Relaxed structures from a DFT study of TaF adsorbed on Al-terminated Al3Ta(110)

They can include metastable forms and reference structures, such as a clean host or a free molecule. Learned potentials proposed many of the starting structures, and made any amorphous part.

A slab (Al66FTa19), relaxed in rev-vdW-DF2 with the first 48 atoms held:
86
Lattice="10.8783 0 0 -2.7196 12.8247 0 0 0 25" pbc="T T F"
Al 1.36 2.138 6
Al 4.079 2.138 6
Al 6.799 2.138 6
Al 9.518 2.138 6
Al -1.36 6.412 6
Al 1.36 6.412 6
Al 4.079 6.412 6
Al 6.799 6.412 6
Al -1.36 10.687 6
Al 1.36 10.687 6
Al 4.079 10.687 6
Al 6.799 10.687 6
Al 0 0 7.36
Ta 2.72 0 7.36
Al 5.439 0 7.36
Ta 8.159 0 7.36
Ta 0 4.275 7.36
Al 2.72 4.275 7.36
Ta 5.439 4.275 7.36
Al 8.159 4.275 7.36
Al 0 8.55 7.36
Ta 2.72 8.55 7.36
Al 5.439 8.55 7.36
Ta 8.159 8.55 7.36
Al 1.36 2.138 8.72
Al 4.079 2.138 8.72
Al 6.799 2.138 8.72
Al 9.518 2.138 8.72
Al -1.36 6.412 8.72
Al 1.36 6.412 8.72
Al 4.079 6.412 8.72
Al 6.799 6.412 8.72
Al -1.36 10.687 8.72
Al 1.36 10.687 8.72
Al 4.079 10.687 8.72
Al 6.799 10.687 8.72
Ta 0 0 10.079
Al 2.72 0 10.079
Ta 5.439 0 10.079
Al 8.159 0 10.079
Al 0 4.275 10.079
Ta 2.72 4.275 10.079
Al 5.439 4.275 10.079
Ta 8.159 4.275 10.079
Ta 0 8.55 10.079
Al 2.72 8.55 10.079
Ta 5.439 8.55 10.079
Al 8.159 8.55 10.079
Al 1.36 2.137 11.41
Al 4.084 2.141 11.416
Al 6.799 2.137 11.419
Al 9.514 2.134 11.416
Al -1.358 6.418 11.407
Al 1.359 6.417 11.408
Al 4.072 6.4 11.449
Al -1.359 10.682 11.408
Al 1.358 10.682 11.407
Al 6.807 10.7 11.449
Al 6.807 6.399 11.451
Al 4.071 10.701 11.451
Al 5.439 8.55 12.702
Ta 2.718 0.005 12.793
Ta 8.159 0.007 12.796
Ta 0.002 4.269 12.793
Ta 5.439 4.268 12.796
Ta 2.712 8.549 12.785
Ta 8.167 8.551 12.785
Al 2.728 4.299 13.023
Al 8.151 4.3 13.021
Al 0 8.55 13.024
Al 2.727 12.8 13.021
Al 8.15 12.801 13.023
Al 1.36 2.138 14.044
Al 4.082 2.14 14.049
Al 9.516 2.135 14.049
Al -1.349 6.418 14.039
Al 1.347 6.416 14.039
Al -1.347 10.684 14.039
Al 1.35 10.682 14.039
Al 6.799 2.138 14.054
Al 4.106 6.474 14.172
Al 6.775 6.474 14.175
Al 4.104 10.626 14.175
Al 6.773 10.626 14.172
Ta 5.439 8.55 15.375
F 5.437 8.55 17.258

A slab (Al66FTa19), relaxed in rev-vdW-DF2 with the first 48 atoms held:
86
Lattice="10.8783 0 0 -2.7196 12.8247 0 0 0 25" pbc="T T F"
Al 1.36 2.138 6
Al 4.079 2.138 6
Al 6.799 2.138 6
Al 9.518 2.138 6
Al -1.36 6.412 6
Al 1.36 6.412 6
Al 4.079 6.412 6
Al 6.799 6.412 6
Al -1.36 10.687 6
Al 1.36 10.687 6
Al 4.079 10.687 6
Al 6.799 10.687 6
Al 0 0 7.36
Ta 2.72 0 7.36
Al 5.439 0 7.36
Ta 8.159 0 7.36
Ta 0 4.275 7.36
Al 2.72 4.275 7.36
Ta 5.439 4.275 7.36
Al 8.159 4.275 7.36
Al 0 8.55 7.36
Ta 2.72 8.55 7.36
Al 5.439 8.55 7.36
Ta 8.159 8.55 7.36
Al 1.36 2.138 8.72
Al 4.079 2.138 8.72
Al 6.799 2.138 8.72
Al 9.518 2.138 8.72
Al -1.36 6.412 8.72
Al 1.36 6.412 8.72
Al 4.079 6.412 8.72
Al 6.799 6.412 8.72
Al -1.36 10.687 8.72
Al 1.36 10.687 8.72
Al 4.079 10.687 8.72
Al 6.799 10.687 8.72
Ta 0 0 10.079
Al 2.72 0 10.079
Ta 5.439 0 10.079
Al 8.159 0 10.079
Al 0 4.275 10.079
Ta 2.72 4.275 10.079
Al 5.439 4.275 10.079
Ta 8.159 4.275 10.079
Ta 0 8.55 10.079
Al 2.72 8.55 10.079
Ta 5.439 8.55 10.079
Al 8.159 8.55 10.079
Al 1.35 2.136 11.412
Al 4.066 2.136 11.413
Al 6.787 2.142 11.412
Al 9.51 2.136 11.413
Al -1.355 6.405 11.416
Al 1.366 6.408 11.414
Al 4.085 6.42 11.411
Al -1.355 10.694 11.416
Al 1.367 10.692 11.412
Al 4.086 10.68 11.412
Al 6.798 6.409 11.469
Al 6.798 10.691 11.468
Ta 8.212 8.55 12.688
Ta 8.127 0.001 12.785
Ta -0.021 4.273 12.796
Ta 5.406 4.281 12.783
Ta 2.727 8.55 12.786
Ta -0.022 12.82 12.794
Al 0.024 8.547 12.95
Al 5.411 0.01 12.999
Al 2.692 4.266 12.998
Al 8.132 4.278 12.99
Al 8.133 12.821 12.989
Al 5.485 8.552 13.072
Al 1.337 2.134 14.056
Al 4.058 2.143 14.052
Al 6.77 2.14 14.055
Al 9.488 2.134 14.056
Al 1.327 6.413 14.062
Al 4.028 6.396 14.054
Al 9.454 6.416 14.077
Al -1.423 10.68 14.075
Al 1.33 10.684 14.059
Al 4.027 10.706 14.055
Al 6.717 6.272 14.3
Al 6.714 10.832 14.303
Ta 7.797 8.552 15.275
F -1.7 8.554 16.591

A slab (Al66FTa19), relaxed in rev-vdW-DF2 with the first 48 atoms held:
86
Lattice="10.8783 0 0 -2.7196 12.8247 0 0 0 25" pbc="T T F"
Al 1.36 2.138 6
Al 4.079 2.138 6
Al 6.799 2.138 6
Al 9.518 2.138 6
Al -1.36 6.412 6
Al 1.36 6.412 6
Al 4.079 6.412 6
Al 6.799 6.412 6
Al -1.36 10.687 6
Al 1.36 10.687 6
Al 4.079 10.687 6
Al 6.799 10.687 6
Al 0 0 7.36
Ta 2.72 0 7.36
Al 5.439 0 7.36
Ta 8.159 0 7.36
Ta 0 4.275 7.36
Al 2.72 4.275 7.36
Ta 5.439 4.275 7.36
Al 8.159 4.275 7.36
Al 0 8.55 7.36
Ta 2.72 8.55 7.36
Al 5.439 8.55 7.36
Ta 8.159 8.55 7.36
Al 1.36 2.138 8.72
Al 4.079 2.138 8.72
Al 6.799 2.138 8.72
Al 9.518 2.138 8.72
Al -1.36 6.412 8.72
Al 1.36 6.412 8.72
Al 4.079 6.412 8.72
Al 6.799 6.412 8.72
Al -1.36 10.687 8.72
Al 1.36 10.687 8.72
Al 4.079 10.687 8.72
Al 6.799 10.687 8.72
Ta 0 0 10.079
Al 2.72 0 10.079
Ta 5.439 0 10.079
Al 8.159 0 10.079
Al 0 4.275 10.079
Ta 2.72 4.275 10.079
Al 5.439 4.275 10.079
Ta 8.159 4.275 10.079
Ta 0 8.55 10.079
Al 2.72 8.55 10.079
Ta 5.439 8.55 10.079
Al 8.159 8.55 10.079
Al 1.365 2.13 11.416
Al 4.086 2.133 11.414
Al 6.805 2.145 11.411
Al 1.365 6.419 11.415
Al 4.087 6.417 11.412
Al 6.805 6.405 11.412
Al -1.368 10.686 11.413
Al 1.351 10.686 11.412
Al 4.066 10.686 11.413
Al 6.787 10.692 11.412
Al 9.517 2.134 11.469
Al -1.361 6.416 11.468
Ta 0.053 4.275 12.687
Ta 8.126 0.006 12.783
Ta 5.447 4.275 12.786
Ta 2.698 8.545 12.793
Ta 8.128 8.551 12.785
Ta -0.021 12.822 12.795
Al 10.852 0.003 12.99
Al 2.743 4.272 12.95
Al -0.026 8.547 12.989
Al 5.411 8.56 12.999
Al 2.692 12.815 12.998
Al 8.205 4.277 13.072
Al 1.296 2.141 14.077
Al 4.047 2.137 14.062
Al 6.747 2.121 14.053
Al 1.296 6.407 14.075
Al 4.049 6.409 14.059
Al 6.746 6.431 14.055
Al -1.39 10.684 14.056
Al 1.337 10.684 14.056
Al 4.058 10.693 14.052
Al 6.77 10.69 14.054
Al 9.437 1.999 14.299
Al 9.433 6.556 14.302
Ta -0.357 4.278 15.274
F 1.026 4.278 16.589

A slab (Al66FTa19), relaxed in rev-vdW-DF2 with the first 48 atoms held:
86
Lattice="10.8783 0 0 -2.7196 12.8247 0 0 0 25" pbc="T T F"
Al 1.36 2.138 6
Al 4.079 2.138 6
Al 6.799 2.138 6
Al 9.518 2.138 6
Al -1.36 6.412 6
Al 1.36 6.412 6
Al 4.079 6.412 6
Al 6.799 6.412 6
Al -1.36 10.687 6
Al 1.36 10.687 6
Al 4.079 10.687 6
Al 6.799 10.687 6
Al 0 0 7.36
Ta 2.72 0 7.36
Al 5.439 0 7.36
Ta 8.159 0 7.36
Ta 0 4.275 7.36
Al 2.72 4.275 7.36
Ta 5.439 4.275 7.36
Al 8.159 4.275 7.36
Al 0 8.55 7.36
Ta 2.72 8.55 7.36
Al 5.439 8.55 7.36
Ta 8.159 8.55 7.36
Al 1.36 2.138 8.72
Al 4.079 2.138 8.72
Al 6.799 2.138 8.72
Al 9.518 2.138 8.72
Al -1.36 6.412 8.72
Al 1.36 6.412 8.72
Al 4.079 6.412 8.72
Al 6.799 6.412 8.72
Al -1.36 10.687 8.72
Al 1.36 10.687 8.72
Al 4.079 10.687 8.72
Al 6.799 10.687 8.72
Ta 0 0 10.079
Al 2.72 0 10.079
Ta 5.439 0 10.079
Al 8.159 0 10.079
Al 0 4.275 10.079
Ta 2.72 4.275 10.079
Al 5.439 4.275 10.079
Ta 8.159 4.275 10.079
Ta 0 8.55 10.079
Al 2.72 8.55 10.079
Ta 5.439 8.55 10.079
Al 8.159 8.55 10.079
Al 1.372 2.132 11.412
Al 4.092 2.139 11.413
Al 6.808 2.139 11.412
Al 9.527 2.139 11.413
Al 1.353 6.419 11.412
Al 4.072 6.408 11.412
Al 6.794 6.405 11.416
Al 1.354 10.68 11.411
Al 4.073 10.691 11.414
Al 6.793 10.695 11.416
Al -1.359 6.41 11.468
Al -1.359 10.69 11.469
Ta 8.104 8.55 12.688
Ta 8.18 0.003 12.795
Ta 0.031 4.273 12.785
Ta 5.46 4.28 12.793
Ta 2.711 8.55 12.786
Ta 0.033 12.818 12.783
Al 5.414 8.553 12.949
Al 5.466 0.009 12.998
Al 2.748 4.265 12.999
Al 8.184 4.278 12.989
Al -2.694 12.822 12.989
Al -0.047 8.547 13.073
Al 1.389 2.135 14.054
Al 4.1 2.132 14.052
Al 6.821 2.141 14.056
Al 9.549 2.14 14.056
Al 1.412 6.394 14.055
Al 4.109 6.416 14.059
Al 6.862 6.418 14.075
Al 1.412 10.704 14.054
Al 4.111 10.687 14.061
Al 6.862 10.684 14.078
Al -1.275 6.268 14.302
Al -1.278 10.826 14.299
Ta 8.517 8.547 15.274
F 7.136 8.55 16.59

A slab (Al66FTa19), relaxed in rev-vdW-DF2 with the first 48 atoms held:
86
Lattice="10.8783 0 0 -2.7196 12.8247 0 0 0 25" pbc="T T F"
Al 1.36 2.138 6
Al 4.079 2.138 6
Al 6.799 2.138 6
Al 9.518 2.138 6
Al -1.36 6.412 6
Al 1.36 6.412 6
Al 4.079 6.412 6
Al 6.799 6.412 6
Al -1.36 10.687 6
Al 1.36 10.687 6
Al 4.079 10.687 6
Al 6.799 10.687 6
Al 0 0 7.36
Ta 2.72 0 7.36
Al 5.439 0 7.36
Ta 8.159 0 7.36
Ta 0 4.275 7.36
Al 2.72 4.275 7.36
Ta 5.439 4.275 7.36
Al 8.159 4.275 7.36
Al 0 8.55 7.36
Ta 2.72 8.55 7.36
Al 5.439 8.55 7.36
Ta 8.159 8.55 7.36
Al 1.36 2.138 8.72
Al 4.079 2.138 8.72
Al 6.799 2.138 8.72
Al 9.518 2.138 8.72
Al -1.36 6.412 8.72
Al 1.36 6.412 8.72
Al 4.079 6.412 8.72
Al 6.799 6.412 8.72
Al -1.36 10.687 8.72
Al 1.36 10.687 8.72
Al 4.079 10.687 8.72
Al 6.799 10.687 8.72
Ta 0 0 10.079
Al 2.72 0 10.079
Ta 5.439 0 10.079
Al 8.159 0 10.079
Al 0 4.275 10.079
Ta 2.72 4.275 10.079
Al 5.439 4.275 10.079
Ta 8.159 4.275 10.079
Ta 0 8.55 10.079
Al 2.72 8.55 10.079
Ta 5.439 8.55 10.079
Al 8.159 8.55 10.079
Al 1.357 2.131 11.413
Al 4.077 2.136 11.44
Al 9.514 2.139 11.414
Al -1.359 6.407 11.405
Al 1.357 6.417 11.403
Al 4.072 6.428 11.421
Al 6.809 6.413 11.448
Al -1.349 10.69 11.413
Al 1.366 10.69 11.415
Al 4.087 10.685 11.416
Al 6.807 10.682 11.413
Al 6.805 2.129 11.472
Ta 5.408 4.302 12.676
Ta 2.739 0.007 12.789
Ta -0.005 4.269 12.784
Ta 2.731 8.539 12.816
Ta 8.185 8.545 12.78
Ta 5.467 12.817 12.782
Al 2.705 4.287 12.937
Al 5.463 0.014 12.985
Al 5.454 8.53 13.024
Al 0.013 8.562 12.994
Al -2.693 12.81 12.994
Al 8.123 4.235 13.089
Al -1.33 6.416 14.045
Al 1.345 6.412 14.033
Al 1.395 2.14 14.064
Al 9.564 2.108 14.062
Al -1.339 10.684 14.052
Al 1.378 10.689 14.058
Al 4.106 10.69 14.06
Al 6.819 10.683 14.053
Al 4.148 2.145 14.157
Al 4.074 6.406 14.18
Al 6.875 6.509 14.207
Al 6.878 1.984 14.341
Ta 5.678 4.302 15.188
F 4.153 5.468 15.948
